Relaxed point defects in MnPO4 (Pnma)

Each is one defect in a periodic cell, named by the atoms that it adds and removes. Nearby atoms may have rearranged, and its site needn't be the most stable one. Unless it was free, the lattice is the bulk crystal's, which may come from another functional.

One O vacancy (Mn16O63P16, net moment 66 μB), relaxed in r2SCAN+U:
95
Lattice="8.5207 -6.5477 0 -8.5207 -6.5477 0 0 19.643 -9.4852" pbc="T T T"
Mn 0.007 16.396 -9.456
Mn 0.011 9.903 -9.376
Mn 0.031 13.113 -9.448
P -2.69 14.74 -9.375
P -2.716 8.307 -9.295
O -1.112 14.687 -9.177
O -1.155 8.345 -9.081
O 5.453 9.539 -8.829
O -3.244 9.552 -8.587
O -3.231 13.532 -8.597
O 5.344 13.551 -8.638
O 7.554 11.536 -8.385
O -1.073 11.483 -8.295
O -5.327 11.502 -8.202
O 3.303 11.502 -8.245
O -7.485 9.481 -7.949
O 1.064 13.471 -7.935
O 1.091 9.65 -7.805
O -5.426 8.224 -7.415
O 3.003 8.154 -7.389
P -6.998 8.211 -7.254
Mn -4.23 6.592 -7.173
Mn 4.229 6.593 -7.115
Mn -4.281 9.868 -7.091
Mn 4.661 9.879 -7.076
P -1.383 5.057 -6.927
P -1.561 11.492 -6.855
O -2.927 5.161 -6.727
P 1.901 8.975 -6.738
O -3.135 11.509 -6.748
O -0.739 6.308 -6.329
O -1.02 3.754 -6.193
O 7.419 6.224 -6.157
O -1.134 10.21 -6.13
O -3.191 8.177 -6.03
O 5.363 8.169 -6.008
O -5.674 3.544 -5.912
O 1.075 1.673 -5.796
O -5.338 6.064 -5.747
O 3.192 3.672 -5.597
O 3.2 6.229 -5.605
O 1.061 8.376 -5.644
O 1.062 -1.57 -5.065
P -5.922 4.887 -5.01
O 1.18 4.957 -5.007
P 2.752 4.954 -4.894
Mn -0.03 0.05 -4.688
Mn 0.03 3.312 -4.708
Mn 0.038 6.572 -4.667
Mn -0.184 -3.243 -4.568
P 5.742 1.584 -4.568
P -2.723 1.638 -4.547
O -1.156 1.672 -4.379
O -1.216 8.087 -4.362
O 5.211 0.304 -3.924
O -3.237 2.927 -3.91
O 5.301 2.864 -3.861
O -3.188 0.37 -3.842
O 3.197 -1.834 -3.647
O -1.107 -1.698 -3.635
O -1.045 4.913 -3.608
O -5.307 -1.591 -3.45
O 0.993 -3.608 -3.167
O -7.471 0.383 -3.154
O 1.062 0.372 -3.204
O 1.061 2.92 -3.205
O 3.091 -4.878 -2.704
O 3.106 1.637 -2.672
P 1.524 -4.873 -2.487
P 1.532 1.647 -2.497
Mn -4.264 -3.295 -2.361
Mn 4.29 -3.274 -2.366
Mn -4.264 0.008 -2.367
Mn 4.298 0.009 -2.345
P -1.574 -1.622 -2.168
P 7.023 -1.626 -2.152
O -3.152 -1.686 -2.054
O 5.44 -1.631 -2.046
O -1.193 -0.3 -1.582
O -1.039 -6.902 -1.451
O -3.129 -5.011 -1.352
O -1.065 -2.872 -1.446
O 7.503 -2.885 -1.429
O 5.361 -4.804 -1.27
O -7.419 -4.896 -1.037
O 1.123 -4.867 -1.022
O -5.31 -6.919 -0.899
O 3.19 -6.884 -0.902
O -5.35 -2.9 -0.899
O 3.253 -2.909 -0.875
O 1.18 -8.158 -0.262
O 1.206 -1.65 -0.297
P -5.764 -8.191 -0.18
P 2.772 -8.166 -0.175
Mn 0.006 0.067 -0.034

One Mn vacancy (Mn15O64P16, net moment 57 μB), relaxed in r2SCAN+U:
95
Lattice="8.5207 -6.5477 0 -8.5207 -6.5477 0 0 19.643 -9.4852" pbc="T T T"
Mn -0.004 16.437 -9.463
P -2.741 14.714 -9.318
P 5.821 14.795 -9.305
O -1.157 14.759 -9.162
O -1.163 8.385 -9.124
O 5.271 9.419 -8.625
O -3.294 9.477 -8.607
O -3.172 13.423 -8.614
O 5.411 13.49 -8.602
O 7.452 11.122 -8.445
O -0.998 11.304 -8.41
O -5.326 11.437 -8.215
O 3.196 11.509 -8.2
O 1.048 9.448 -8.02
O -7.499 9.451 -7.979
O 1.056 13.451 -8.007
O 1.131 6.843 -7.843
O -5.441 8.195 -7.446
O 3.106 8.252 -7.4
P -7.005 8.176 -7.292
P 1.508 8.161 -7.291
Mn -4.196 6.563 -7.136
Mn 4.242 6.551 -7.145
Mn -4.312 9.843 -7.132
Mn 4.251 9.819 -7.119
P -1.483 4.783 -6.983
O -3.057 4.86 -6.86
P -1.5 11.39 -6.942
O -3.064 11.442 -6.819
O -0.994 6.076 -6.33
O 7.533 6.113 -6.265
O -1.079 3.539 -6.196
O -1.064 10.118 -6.219
O -3.215 8.136 -6.019
O 5.341 8.124 -6.017
O 1.059 1.621 -5.836
O 1.008 8.306 -5.814
O -5.277 6.195 -5.652
O -5.3 3.653 -5.6
O 3.188 3.667 -5.612
O 3.217 6.216 -5.635
O 1.184 -1.595 -5.054
O 1.157 4.96 -5.074
P -5.752 4.939 -4.924
P 2.735 4.953 -4.922
Mn -0.009 6.545 -4.781
Mn 0.009 0.003 -4.705
Mn 0 3.274 -4.743
Mn 0 9.822 -4.743
P -2.735 1.595 -4.563
P 5.752 1.609 -4.561
O -1.157 1.588 -4.411
O -1.184 8.143 -4.431
O -3.216 0.331 -3.85
O -3.188 2.88 -3.873
O 5.3 2.895 -3.885
O 5.277 0.353 -3.833
O -1.008 -1.758 -3.671
O -1.059 4.926 -3.649
O -5.341 -1.577 -3.468
O 3.214 -1.588 -3.466
O 1.063 -3.57 -3.266
O 1.078 3.008 -3.289
O -7.533 0.435 -3.22
O 0.994 0.472 -3.156
O 3.064 -4.893 -2.666
O 3.056 1.688 -2.625
P 1.5 -4.842 -2.543
P 1.483 1.765 -2.503
Mn -4.251 -3.272 -2.366
Mn 4.311 -3.296 -2.353
Mn -4.243 -0.003 -2.34
Mn 4.196 -0.015 -2.35
P -1.508 -1.614 -2.195
P 7.005 -1.628 -2.193
O -3.105 -1.705 -2.085
O 5.441 -1.648 -2.04
O -1.129 -0.295 -1.643
O -1.056 -6.904 -1.478
O -1.048 -2.901 -1.466
O 7.499 -2.904 -1.506
O -3.196 -4.961 -1.285
O 5.326 -4.89 -1.27
O 0.997 -4.756 -1.075
O -7.452 -4.575 -1.04
O -5.411 -6.942 -0.884
O 3.172 -6.876 -0.871
O -5.271 -2.871 -0.86
O 3.295 -2.93 -0.877
O 1.164 -1.838 -0.362
O 1.156 -8.212 -0.324
P 2.74 -8.166 -0.167
P 2.7 -1.7 -0.18
Mn 0.004 -9.89 -0.022
Mn -0.001 -6.548 0
